Relaxed structures from a DFT study of these cases:
- (tert-butylimido)tris(dimethylamido)tantalum adsorbed on a full inhibitor layer of (dimethylamino)trimethylsilane (bound by SiMe3(NMe2) → SiC5H14N* + ½ H2; 1.9 per nm²) on bare Ru(0001)
- the reaction Ta(NtBu)(NMe2)3 → C10H26N4Ta* + H* (by C-H scission; Ta(NtBu)(NMe2)3 = (tert-butylimido)tris(dimethylamido)tantalum) at a full inhibitor layer of (dimethylamino)trimethylsilane (bound by SiMe3(NMe2) → SiC5H14N* + ½ H2; 1.9 per nm²) on bare Ru(0001)
- the reaction Ta(NtBu)(NMe2)3 → Ta(NtBu)(NMe2)2* + NMe2* (Ta(NtBu)(NMe2)3 = (tert-butylimido)tris(dimethylamido)tantalum) at a full inhibitor layer of (dimethylamino)trimethylsilane (bound by SiMe3(NMe2) → SiC5H14N* + ½ H2; 1.9 per nm²) on bare Ru(0001)
- the reaction [C5H14NSi]* + Ta(NtBu)(NMe2)3 → NMe2* + [C5H14NSi]Ta(NtBu)(NMe2)2* (Ta(NtBu)(NMe2)3 = (tert-butylimido)tris(dimethylamido)tantalum) at a full inhibitor layer of (dimethylamino)trimethylsilane (bound by SiMe3(NMe2) → SiC5H14N* + ½ H2; 1.9 per nm²) on bare Ru(0001)
- (tert-butylimido)tris(dimethylamido)tantalum adsorbed on a full inhibitor layer of (dimethylamino)trimethylsilane (bound by SiMe3(NMe2) → SiC5H14N* + ½ H2; 1.9 per nm²), less one molecule per cell, on bare Ru(0001)
- the reaction Ta(NtBu)(NMe2)3 → Ta(NtBu)(NMe2)2* + NMe2* (Ta(NtBu)(NMe2)3 = (tert-butylimido)tris(dimethylamido)tantalum) at a full inhibitor layer of (dimethylamino)trimethylsilane (bound by SiMe3(NMe2) → SiC5H14N* + ½ H2; 1.9 per nm²), less one molecule per cell, on bare Ru(0001)

They can include metastable forms and reference structures, such as a clean host or a free molecule. Learned potentials proposed many of the starting structures, and made any amorphous part.

A slab (C25H69N7Ru100Si3Ta), relaxed in r2SCAN+rVV10 with the first 50 atoms held:
205
Lattice="13.485 0 0 -6.7425 11.6784 0 0 0 30" pbc="T T F"
Ru 0 1.557 6
Ru 2.697 1.557 6
Ru 5.394 1.557 6
Ru 8.091 1.557 6
Ru 10.788 1.557 6
Ru -1.349 3.893 6
Ru 1.348 3.893 6
Ru 4.045 3.893 6
Ru 6.742 3.893 6
Ru 9.439 3.893 6
Ru -2.697 6.229 6
Ru 0 6.229 6
Ru 2.697 6.229 6
Ru 5.394 6.229 6
Ru 8.091 6.229 6
Ru -4.046 8.564 6
Ru -1.349 8.564 6
Ru 1.348 8.564 6
Ru 4.045 8.564 6
Ru 6.742 8.564 6
Ru -5.394 10.9 6
Ru -2.697 10.9 6
Ru 0 10.9 6
Ru 2.697 10.9 6
Ru 5.394 10.9 6
Ru 1.348 0.779 8.126
Ru 4.045 0.779 8.126
Ru 6.742 0.779 8.126
Ru 9.439 0.779 8.126
Ru 12.136 0.779 8.126
Ru 0 3.114 8.126
Ru 2.697 3.114 8.126
Ru 5.394 3.114 8.126
Ru 8.091 3.114 8.126
Ru 10.788 3.114 8.126
Ru -1.349 5.45 8.126
Ru 1.348 5.45 8.126
Ru 4.045 5.45 8.126
Ru 6.742 5.45 8.126
Ru 9.439 5.45 8.126
Ru -2.697 7.786 8.126
Ru 0 7.786 8.126
Ru 2.697 7.786 8.126
Ru 5.394 7.786 8.126
Ru 8.091 7.786 8.126
Ru -4.046 10.121 8.126
Ru -1.349 10.121 8.126
Ru 1.348 10.121 8.126
Ru 4.045 10.121 8.126
Ru 6.742 10.121 8.126
Ru 5.403 1.566 10.247
Ru 1.349 3.886 10.239
Ru 4.047 3.898 10.242
Ru -2.695 6.227 10.248
Ru -0.001 6.222 10.249
Ru -4.057 8.567 10.239
Ru -1.343 8.565 10.249
Ru 4.037 8.564 10.246
Ru 6.737 8.562 10.249
Ru -5.379 10.9 10.206
Ru -2.688 10.893 10.234
Ru 0.012 1.551 10.262
Ru 2.68 1.551 10.266
Ru 8.091 1.558 10.253
Ru 10.788 1.557 10.258
Ru -1.339 3.893 10.253
Ru 6.738 3.901 10.252
Ru 9.442 3.893 10.256
Ru 2.697 6.235 10.259
Ru 5.399 6.218 10.265
Ru 8.073 6.228 10.255
Ru 1.349 8.572 10.265
Ru 0.008 10.888 10.254
Ru 2.693 10.891 10.26
Ru 5.393 10.905 10.26
Ru 4.06 0.808 12.287
Ru 6.725 0.812 12.273
Ru 9.47 0.798 12.292
Ru 12.082 0.78 12.311
Ru 2.737 3.11 12.289
Ru 5.366 3.085 12.288
Ru 8.103 3.085 12.29
Ru 10.773 3.113 12.293
Ru 9.468 5.437 12.274
Ru -1.386 5.468 12.278
Ru 1.37 5.462 12.288
Ru 4.019 5.454 12.287
Ru 8.124 7.743 12.347
Ru -2.698 7.8 12.276
Ru 0 7.762 12.313
Ru 2.722 7.769 12.29
Ru 5.369 7.788 12.302
Ru -4.041 10.119 12.33
Ru -1.387 10.146 12.34
Ru 4.062 10.123 12.288
Ru 6.731 10.105 12.315
Ru -0.009 3.165 12.386
Ru 6.739 5.41 12.401
Ru 1.359 10.147 12.399
Ru 1.337 0.808 12.501
C -5.313 10.847 13.751
H 7.114 10.32 14.047
H 0.41 7.452 14.366
C 8.634 7.495 14.428
C -1.643 10.421 14.458
Si 0.686 1.62 14.632
H 7.643 3.265 14.588
N 0.094 3.365 14.576
H 0.86 5.339 14.564
H 9.5 6.832 14.615
H 5.012 7.839 14.554
H 9.154 0.488 14.673
H 2.09 4.062 14.747
N 6.789 5.203 14.699
N 1.363 10.319 14.702
H -1.795 11.474 14.739
H 7.385 0.638 14.792
H 5.302 3.705 14.841
H -4.566 8.474 14.833
H -2.537 9.876 14.796
H 3.448 10.007 14.84
H -4.878 10.801 14.759
H 11.861 0.589 14.947
H 11.516 3.003 14.896
H 8.818 4.574 14.868
H -1.493 4.709 14.904
H 4.682 5.364 14.879
C 1.076 4.356 15.023
H 2.478 8.531 14.967
C 8.248 0.048 15.122
C 7.813 4.222 15.114
C -1.186 3.698 15.21
C 5.496 4.718 15.22
H -1.174 7.415 15.178
C -0.164 7.828 15.243
C 2.52 9.586 15.251
Si -0.217 9.687 15.349
Si 7.207 6.834 15.379
H 3.017 2.087 15.481
C 5.652 7.864 15.453
C 12.763 0.739 15.554
H 5.909 8.914 15.624
C 2.097 1.672 15.899
H 6.359 11.428 15.872
H 1.02 4.489 16.114
H 0.341 7.368 16.1
H 8.341 0.125 16.214
H 2.324 0.659 16.241
H 7.752 4.021 16.193
H -1.079 3.676 16.303
H 5.503 4.683 16.319
H 5.023 7.528 16.286
H 2.562 9.673 16.347
H 12.479 1.298 16.451
H 3.126 5.612 16.733
H 1.808 2.26 16.776
H -2.159 5.945 17.006
C 7.694 6.57 17.182
C -0.291 10.125 17.185
H 8.629 6.017 17.29
H -0.564 11.17 17.351
H 2.007 7.664 17.53
H 7.844 7.553 17.641
H -1.079 9.515 17.639
H 10.707 3.666 17.669
H 3.014 4.139 17.72
H 0.633 9.921 17.732
C 3.044 5.228 17.762
H 6.923 6.058 17.766
C -1.833 6.119 18.043
H -1.034 6.867 18.002
H 0.617 0.963 18.206
H 3.96 5.53 18.294
N 1.863 5.747 18.416
C 1.923 7.194 18.519
H -2.681 6.561 18.585
H 2.996 1.728 18.714
C 11.067 3.888 18.685
N -1.376 4.894 18.669
H 1.026 7.6 18.999
H 11.442 2.964 19.125
H 2.788 7.52 19.116
C 0.473 0.801 19.274
H 10.199 4.225 19.269
H 12.896 0.925 19.5
Ta 0.448 4.828 19.493
H -5.985 11.451 19.511
N 0.938 3.138 19.748
C 2.803 1.59 19.78
H 3.124 0.582 20.059
C 1.313 1.793 20.088
H 3.403 2.313 20.337
H -0.985 7.156 20.5
N 0.375 5.733 21.265
C -0.439 6.924 21.421
C 1.061 1.559 21.583
H 0.171 7.802 21.677
H 0.012 1.747 21.822
H 1.304 0.53 21.859
H 1.676 2.231 22.184
H -1.188 6.794 22.216
H 1.68 4.508 22.348
C 1.052 5.385 22.496
H 1.691 6.21 22.841
H 0.335 5.167 23.3

A slab (C25H69N7Ru100Si3Ta), relaxed in r2SCAN+rVV10 with the first 50 atoms held:
205
Lattice="13.485 0 0 -6.7425 11.6784 0 0 0 30" pbc="T T F"
Ru 0 1.557 6
Ru 2.697 1.557 6
Ru 5.394 1.557 6
Ru 8.091 1.557 6
Ru 10.788 1.557 6
Ru -1.349 3.893 6
Ru 1.348 3.893 6
Ru 4.045 3.893 6
Ru 6.742 3.893 6
Ru 9.439 3.893 6
Ru -2.697 6.229 6
Ru 0 6.229 6
Ru 2.697 6.229 6
Ru 5.394 6.229 6
Ru 8.091 6.229 6
Ru -4.046 8.564 6
Ru -1.349 8.564 6
Ru 1.348 8.564 6
Ru 4.045 8.564 6
Ru 6.742 8.564 6
Ru -5.394 10.9 6
Ru -2.697 10.9 6
Ru 0 10.9 6
Ru 2.697 10.9 6
Ru 5.394 10.9 6
Ru 1.348 0.779 8.126
Ru 4.045 0.779 8.126
Ru 6.742 0.779 8.126
Ru 9.439 0.779 8.126
Ru 12.136 0.779 8.126
Ru 0 3.114 8.126
Ru 2.697 3.114 8.126
Ru 5.394 3.114 8.126
Ru 8.091 3.114 8.126
Ru 10.788 3.114 8.126
Ru -1.349 5.45 8.126
Ru 1.348 5.45 8.126
Ru 4.045 5.45 8.126
Ru 6.742 5.45 8.126
Ru 9.439 5.45 8.126
Ru -2.697 7.786 8.126
Ru 0 7.786 8.126
Ru 2.697 7.786 8.126
Ru 5.394 7.786 8.126
Ru 8.091 7.786 8.126
Ru -4.046 10.121 8.126
Ru -1.349 10.121 8.126
Ru 1.348 10.121 8.126
Ru 4.045 10.121 8.126
Ru 6.742 10.121 8.126
Ru 0.002 1.569 10.247
Ru 2.695 1.564 10.247
Ru 10.784 1.553 10.249
Ru 4.052 3.902 10.249
Ru 0.004 6.219 10.249
Ru 8.079 6.226 10.247
Ru 4.036 8.566 10.246
Ru 6.737 8.562 10.245
Ru 5.399 1.562 10.254
Ru 8.089 1.561 10.251
Ru -1.336 3.891 10.256
Ru 1.342 3.889 10.262
Ru 6.739 3.904 10.256
Ru 9.443 3.892 10.25
Ru -2.693 6.223 10.254
Ru 2.697 6.227 10.257
Ru 5.4 6.224 10.262
Ru -4.056 8.556 10.251
Ru -1.342 8.562 10.254
Ru 1.347 8.572 10.262
Ru -5.395 10.914 10.251
Ru -2.683 10.894 10.255
Ru 0.009 10.89 10.254
Ru 2.689 10.89 10.257
Ru 5.387 10.901 10.252
Ru 1.346 0.745 12.327
Ru 4.065 0.802 12.279
Ru 6.735 0.818 12.281
Ru 9.461 0.796 12.29
Ru 12.106 0.751 12.275
Ru 2.73 3.128 12.311
Ru 5.4 3.093 12.29
Ru 8.098 3.086 12.293
Ru 10.762 3.122 12.29
Ru 9.478 5.429 12.275
Ru -1.365 5.454 12.289
Ru 1.372 5.468 12.291
Ru 4.018 5.463 12.292
Ru 0.005 7.748 12.312
Ru -2.688 7.764 12.286
Ru 2.706 7.753 12.289
Ru 5.369 7.803 12.308
Ru 8.129 7.795 12.324
Ru -4.047 10.12 12.278
Ru -1.368 10.142 12.345
Ru 4.063 10.132 12.287
Ru 6.723 10.125 12.279
Ru -0.018 3.102 12.397
Ru 6.763 5.445 12.396
Ru 1.355 10.135 12.4
C 1.312 0.301 14.419
H 2.917 3.585 14.413
H 0.246 7.258 14.449
H 4.953 7.9 14.446
C 8.611 7.938 14.402
C -1.653 10.375 14.463
H 9.182 0.393 14.681
N -0.128 2.979 14.693
H 11.236 3.015 14.687
H 7.812 3.531 14.714
N 6.886 5.439 14.682
H -3.908 7.485 14.678
N 1.358 10.247 14.697
H -6.263 11.321 14.715
H 7.421 0.58 14.837
H 11.946 1.389 14.795
H 8.939 4.899 14.837
H -4.856 8.981 14.759
H -2.554 9.842 14.805
H -1.773 11.43 14.757
H -4.5 11.498 14.762
H 5.461 3.902 14.882
H 0.896 4.825 14.923
H -0.871 4.939 14.907
H 4.775 5.534 14.895
H 2.449 8.437 14.899
H 3.433 9.911 14.855
C 12.058 2.429 15.127
C 1.534 11.644 15.141
C 7.955 4.533 15.15
C 5.617 4.926 15.239
C 2.499 9.477 15.232
Si 1.207 1.909 15.315
H 3.649 2.242 15.305
C 2.782 2.907 15.282
C -0.023 4.34 15.26
Si 7.231 7.115 15.308
C -0.186 7.754 15.34
C 5.633 8.076 15.303
H 5.841 9.15 15.324
Si -0.225 9.62 15.345
H -1.206 7.372 15.447
H 2.833 3.574 16.15
H 8.391 0.019 16.232
H 11.959 2.471 16.221
H 7.93 4.44 16.244
H 0.408 7.39 16.185
H 5.039 7.822 16.187
H 5.643 4.912 16.34
H 2.52 9.508 16.332
H -0.043 4.317 16.36
H 5.875 2.274 16.564
C 0.833 1.578 17.135
C 7.687 6.923 17.125
H 3.593 5.943 17.178
C -0.26 10.065 17.179
H 0.032 0.846 17.259
H 8.683 6.5 17.271
H 8.123 2.436 17.399
H -0.368 11.137 17.351
H 1.733 1.152 17.59
C 5.471 2.291 17.588
H 4.525 2.831 17.571
H 7.69 7.922 17.574
H -1.13 9.576 17.628
H 0.574 2.47 17.71
H 6.975 6.315 17.693
H 0.623 9.717 17.724
H 2.433 7.133 17.797
H 5.261 1.25 17.876
C 3.347 6.579 18.031
H 4.16 7.295 18.173
H 2.303 4.049 18.259
C 7.722 2.352 18.42
N 6.394 2.925 18.509
H 7.728 1.282 18.682
H 1.101 5.214 18.849
H 8.421 2.869 19.084
C 2.046 4.716 19.084
C 3.167 5.739 19.3
N 4.391 5.05 19.596
H 1.908 4.106 19.979
Ta 5.847 4.121 20.022
H 6.407 7.235 20.079
H 8.179 7.239 20.085
H 1.883 7.21 20.263
C 2.807 6.663 20.47
N 7.274 5.398 20.574
C 7.286 6.846 20.59
H 3.609 7.384 20.64
H 9.366 5.109 20.726
H 7.082 1.779 21.194
C 8.435 4.847 21.247
H 8.386 3.754 21.298
H 2.67 6.083 21.384
N 5.354 2.939 21.547
H 7.291 7.23 21.62
H 5.702 0.871 21.81
C 6.23 1.832 21.88
H 3.546 3.81 22.131
H 3.611 2.048 22.333
H 8.513 5.214 22.28
C 4.192 2.979 22.408
H 6.63 1.92 22.901
H 4.48 3.1 23.463

A slab (C25H69N7Ru100Si3Ta), relaxed in r2SCAN+rVV10 with the first 50 atoms held:
205
Lattice="13.485 0 0 -6.7425 11.6784 0 0 0 30" pbc="T T F"
Ru 0 1.557 6
Ru 2.697 1.557 6
Ru 5.394 1.557 6
Ru 8.091 1.557 6
Ru 10.788 1.557 6
Ru -1.349 3.893 6
Ru 1.348 3.893 6
Ru 4.045 3.893 6
Ru 6.742 3.893 6
Ru 9.439 3.893 6
Ru -2.697 6.229 6
Ru 0 6.229 6
Ru 2.697 6.229 6
Ru 5.394 6.229 6
Ru 8.091 6.229 6
Ru -4.046 8.564 6
Ru -1.349 8.564 6
Ru 1.348 8.564 6
Ru 4.045 8.564 6
Ru 6.742 8.564 6
Ru -5.394 10.9 6
Ru -2.697 10.9 6
Ru 0 10.9 6
Ru 2.697 10.9 6
Ru 5.394 10.9 6
Ru 1.348 0.779 8.126
Ru 4.045 0.779 8.126
Ru 6.742 0.779 8.126
Ru 9.439 0.779 8.126
Ru 12.136 0.779 8.126
Ru 0 3.114 8.126
Ru 2.697 3.114 8.126
Ru 5.394 3.114 8.126
Ru 8.091 3.114 8.126
Ru 10.788 3.114 8.126
Ru -1.349 5.45 8.126
Ru 1.348 5.45 8.126
Ru 4.045 5.45 8.126
Ru 6.742 5.45 8.126
Ru 9.439 5.45 8.126
Ru -2.697 7.786 8.126
Ru 0 7.786 8.126
Ru 2.697 7.786 8.126
Ru 5.394 7.786 8.126
Ru 8.091 7.786 8.126
Ru -4.046 10.121 8.126
Ru -1.349 10.121 8.126
Ru 1.348 10.121 8.126
Ru 4.045 10.121 8.126
Ru 6.742 10.121 8.126
Ru 0.002 1.569 10.248
Ru 10.784 1.553 10.25
Ru 4.052 3.901 10.249
Ru 9.443 3.892 10.25
Ru 0.004 6.219 10.249
Ru -1.343 8.561 10.248
Ru 4.036 8.565 10.247
Ru 6.737 8.561 10.249
Ru -5.395 10.914 10.25
Ru 2.694 1.564 10.251
Ru 5.398 1.565 10.253
Ru 8.09 1.561 10.252
Ru -1.335 3.891 10.257
Ru 1.344 3.889 10.262
Ru 6.739 3.904 10.258
Ru -2.694 6.223 10.252
Ru 2.697 6.227 10.258
Ru 5.401 6.224 10.262
Ru 8.078 6.227 10.25
Ru -4.058 8.555 10.253
Ru 1.347 8.573 10.265
Ru -2.684 10.893 10.252
Ru 0.01 10.89 10.25
Ru 2.689 10.891 10.257
Ru 5.387 10.9 10.254
Ru 1.343 0.746 12.328
Ru 4.062 0.796 12.281
Ru 6.74 0.819 12.277
Ru 9.461 0.794 12.29
Ru 12.106 0.752 12.277
Ru 2.73 3.13 12.312
Ru 5.399 3.096 12.29
Ru 8.1 3.087 12.292
Ru 10.764 3.123 12.289
Ru 9.481 5.434 12.276
Ru -1.368 5.453 12.288
Ru 1.375 5.467 12.292
Ru 4.02 5.463 12.294
Ru -2.689 7.766 12.28
Ru 0.004 7.753 12.312
Ru 2.712 7.755 12.291
Ru 5.367 7.802 12.307
Ru 8.121 7.796 12.334
Ru -4.047 10.121 12.277
Ru -1.374 10.148 12.328
Ru 4.066 10.128 12.29
Ru 6.718 10.121 12.282
Ru -0.012 3.105 12.396
Ru 6.761 5.443 12.403
Ru 1.353 10.14 12.4
C 1.305 0.321 14.425
H 3.023 3.548 14.443
H 0.312 7.388 14.395
C 8.55 7.958 14.426
C -1.703 10.475 14.419
H 4.931 7.835 14.564
H 9.205 0.374 14.681
N -0.109 3.001 14.681
H 11.254 3.029 14.676
H 7.92 3.525 14.655
N 6.922 5.398 14.703
H -3.948 7.553 14.701
N 1.323 10.264 14.697
H -6.278 11.353 14.723
H -1.803 11.535 14.7
H 7.451 0.619 14.833
H 11.973 1.404 14.776
H 8.997 4.932 14.803
H -4.959 9.004 14.772
H -2.61 9.96 14.776
H -4.515 11.504 14.766
H 5.566 3.797 14.9
H 0.905 4.852 14.894
H -0.863 4.958 14.905
H 4.812 5.4 14.941
H 2.352 8.417 14.918
H 3.381 9.857 14.905
C -1.406 2.443 15.113
C 8.033 4.518 15.12
H -1.33 7.46 15.069
C 1.543 11.656 15.14
C -0.007 4.364 15.249
C -0.309 7.826 15.208
Si 1.221 1.931 15.316
C 2.803 2.918 15.327
C 5.683 4.824 15.266
C 2.425 9.454 15.257
Si -0.293 9.689 15.304
Si 7.226 7.073 15.358
C 5.59 7.968 15.44
H 3.656 2.247 15.458
H 5.764 9.043 15.543
H 0.095 7.364 16.114
H 8.401 0.028 16.232
H 11.981 2.478 16.206
H 2.778 3.615 16.171
H 8.041 4.381 16.211
H -0.011 4.348 16.349
H 5.016 7.626 16.309
H 5.717 4.801 16.367
H 2.419 9.482 16.358
H 2.462 6.086 16.829
C 0.848 1.617 17.137
H -2.516 4.619 17.125
C 7.778 6.856 17.149
C -0.37 10.146 17.134
H 8.793 6.462 17.222
H 0.014 0.926 17.281
H -2.044 7.007 17.272
H -0.418 11.226 17.288
H -1.292 9.725 17.545
H 1.734 1.145 17.572
H 7.778 7.842 17.623
H 0.652 2.525 17.718
H 7.119 6.213 17.74
H 1.333 7.097 17.732
H 0.464 9.755 17.726
C 2.219 6.461 17.837
H 3.539 4.165 18.026
C -2.321 4.545 18.206
H 3.051 7.108 18.158
C -1.832 6.879 18.342
H -1.955 3.542 18.422
N -1.356 5.538 18.628
H -1.09 7.634 18.618
H 10.199 4.678 18.72
N 1.982 5.387 18.779
H -2.756 7.107 18.895
C 3.166 4.575 18.976
H 3.985 5.167 19.413
H 12.593 1.48 19.542
H 2.948 3.745 19.644
Ta 0.255 5.301 19.796
H 0.847 8.103 19.753
H 1.593 1.53 20.045
C 12.387 1.64 20.602
N 0.151 3.717 20.589
H 11.443 2.18 20.696
C 0.639 8.043 20.827
H -0.156 8.77 21.048
H 12.281 0.666 21.086
C 1.358 1.678 21.1
C 0.038 2.445 21.244
N 0.256 6.697 21.214
H 1.551 8.368 21.348
H 1.294 0.7 21.583
H 2.172 2.24 21.563
C 0.042 6.595 22.641
C -0.267 2.663 22.731
H -1.208 3.204 22.848
H -0.235 5.577 22.907
H -0.759 7.27 22.972
H 0.529 3.246 23.198
H 0.949 6.866 23.199
H -0.349 1.708 23.254

A slab (C25H69N7Ru100Si3Ta), relaxed in r2SCAN+rVV10 with the first 50 atoms held:
205
Lattice="13.485 0 0 -6.7425 11.6784 0 0 0 30" pbc="T T F"
Ru 0 1.557 6
Ru 2.697 1.557 6
Ru 5.394 1.557 6
Ru 8.091 1.557 6
Ru 10.788 1.557 6
Ru -1.349 3.893 6
Ru 1.348 3.893 6
Ru 4.045 3.893 6
Ru 6.742 3.893 6
Ru 9.439 3.893 6
Ru -2.697 6.229 6
Ru 0 6.229 6
Ru 2.697 6.229 6
Ru 5.394 6.229 6
Ru 8.091 6.229 6
Ru -4.046 8.564 6
Ru -1.349 8.564 6
Ru 1.348 8.564 6
Ru 4.045 8.564 6
Ru 6.742 8.564 6
Ru -5.394 10.9 6
Ru -2.697 10.9 6
Ru 0 10.9 6
Ru 2.697 10.9 6
Ru 5.394 10.9 6
Ru 1.348 0.779 8.126
Ru 4.045 0.779 8.126
Ru 6.742 0.779 8.126
Ru 9.439 0.779 8.126
Ru 12.136 0.779 8.126
Ru 0 3.114 8.126
Ru 2.697 3.114 8.126
Ru 5.394 3.114 8.126
Ru 8.091 3.114 8.126
Ru 10.788 3.114 8.126
Ru -1.349 5.45 8.126
Ru 1.348 5.45 8.126
Ru 4.045 5.45 8.126
Ru 6.742 5.45 8.126
Ru 9.439 5.45 8.126
Ru -2.697 7.786 8.126
Ru 0 7.786 8.126
Ru 2.697 7.786 8.126
Ru 5.394 7.786 8.126
Ru 8.091 7.786 8.126
Ru -4.046 10.121 8.126
Ru -1.349 10.121 8.126
Ru 1.348 10.121 8.126
Ru 4.045 10.121 8.126
Ru 6.742 10.121 8.126
Ru 0.003 1.563 10.25
Ru 2.703 1.56 10.247
Ru 8.086 1.561 10.243
Ru 10.801 1.558 10.244
Ru -1.336 3.89 10.212
Ru 4.045 3.899 10.236
Ru 9.445 3.891 10.243
Ru -2.7 6.236 10.243
Ru 1.35 8.56 10.248
Ru 6.732 8.556 10.236
Ru -5.395 10.904 10.241
Ru -2.68 10.894 10.223
Ru -0.006 10.897 10.246
Ru 2.701 10.889 10.249
Ru 5.392 1.558 10.26
Ru 1.349 3.895 10.26
Ru 6.736 3.902 10.253
Ru 0.012 6.227 10.267
Ru 2.696 6.234 10.266
Ru 5.405 6.226 10.271
Ru 8.076 6.232 10.259
Ru -4.055 8.562 10.26
Ru -1.341 8.569 10.258
Ru 4.037 8.568 10.277
Ru 5.386 10.901 10.251
Ru 1.33 0.803 12.281
Ru 4.044 0.791 12.339
Ru 6.768 0.803 12.29
Ru 9.39 0.807 12.251
Ru -0.011 3.111 12.342
Ru 2.72 3.092 12.283
Ru 5.377 3.11 12.291
Ru 8.097 3.075 12.269
Ru 10.807 3.113 12.306
Ru 9.455 5.45 12.258
Ru -1.363 5.462 12.311
Ru 4.054 5.454 12.289
Ru -2.675 7.774 12.283
Ru -0.009 7.809 12.297
Ru 2.71 7.806 12.308
Ru 5.382 7.779 12.304
Ru -4.032 10.14 12.305
Ru 1.335 10.109 12.311
Ru 6.781 10.112 12.265
Ru 12.147 0.71 12.357
Ru 1.388 5.439 12.387
Ru 6.768 5.411 12.41
Ru 8.104 7.795 12.368
Ru -1.346 10.125 12.388
Ru 4.054 10.162 12.381
C -1.174 3.933 13.992
C -2.586 10.867 13.992
H 3.982 0.335 14.169
H -1.495 5.048 14.156
H -3.642 10.43 14.19
N 4.706 11.387 14.167
H 9.803 1.051 14.434
H 11.424 3.374 14.395
H 8.382 3.417 14.509
C 8.406 7.798 14.498
H 6.295 10.023 14.526
H 1.261 10.353 14.505
H 9.248 4.977 14.61
N 7.124 5.119 14.727
N 1.348 5.282 14.745
H -4.059 7.458 14.725
H 6.047 3.314 14.838
H 4.939 7.684 14.815
H 7.272 0.983 14.913
H 1.725 1.966 14.881
H 3.056 4.04 14.881
H 3.37 5.785 14.855
H -0.03 6.878 14.902
H 1.678 7.344 14.886
H 8.344 8.832 14.865
C 10.547 0.44 14.987
C 8.383 4.412 14.991
H 5.089 4.771 15.103
C 5.651 10.747 15.051
Si 0.209 3.96 15.237
C 2.701 5.007 15.243
C 6.045 4.307 15.308
C 0.965 6.604 15.265
H -1.881 8.068 15.342
Si 7.235 6.767 15.449
H 0.435 9.038 15.358
C 0.83 10.041 15.49
H 11.096 1.214 15.627
H 3.176 11.426 15.637
H 6.298 11.476 15.565
C 1.12 2.391 15.687
C 5.514 7.426 15.714
Si -1.857 10.53 15.702
H 5.094 10.146 15.81
C 7 0.64 15.931
N -0.19 10.944 15.94
H 0.365 1.646 15.963
H 8.529 4.25 16.07
C -2.068 8.737 16.187
H 1.676 10.002 16.194
H 6.229 1.307 16.319
H 2.739 5.027 16.347
H 4.921 6.735 16.319
H 5.642 8.335 16.302
H 6.174 4.183 16.396
H 0.973 6.627 16.366
H -3.091 8.559 16.526
H 7.891 0.756 16.568
H 1.751 2.558 16.568
H 4.03 1.002 16.668
H -3.906 11.402 16.739
H -1.188 5.359 16.814
C -0.548 4.476 16.887
C -2.843 11.616 16.879
H -1.387 8.476 17.003
H -1.173 3.645 17.229
H 8.942 6.303 17.249
C 7.879 6.552 17.221
Ta 10.82 0.182 17.567
H 2.896 8.355 17.64
H 6.356 10.005 17.637
H 7.765 2.961 17.655
H 0.202 4.658 17.664
H 7.765 7.509 17.742
H 10.011 4.209 17.83
H 7.338 5.8 17.805
H -5.762 11.106 17.773
H 4.546 8.938 17.852
H -2.586 11.435 17.927
C 6.781 10.806 18.245
N 9.996 1.566 18.277
C 3.539 8.99 18.265
N 3.039 10.356 18.303
N 12.622 0.267 18.352
H 1.019 9.773 18.397
H 0.675 1.654 18.71
C 7.869 2.685 18.704
H 7.343 1.742 18.858
C 10.027 3.927 18.883
C 1.735 10.399 18.944
H 1.35 11.414 18.954
C 9.347 2.572 19.087
C -0.267 1.316 19.161
H -0.94 2.166 19.235
H 11.067 3.898 19.21
H 7.008 10.392 19.236
H 7.387 3.453 19.313
H 3.57 8.562 19.275
H 9.506 4.698 19.453
H 1.799 10.023 19.974
H -0.043 0.948 20.171
C 9.473 2.145 20.555
H 8.984 1.183 20.719
H 10.523 2.05 20.835
H 9.005 2.889 21.203
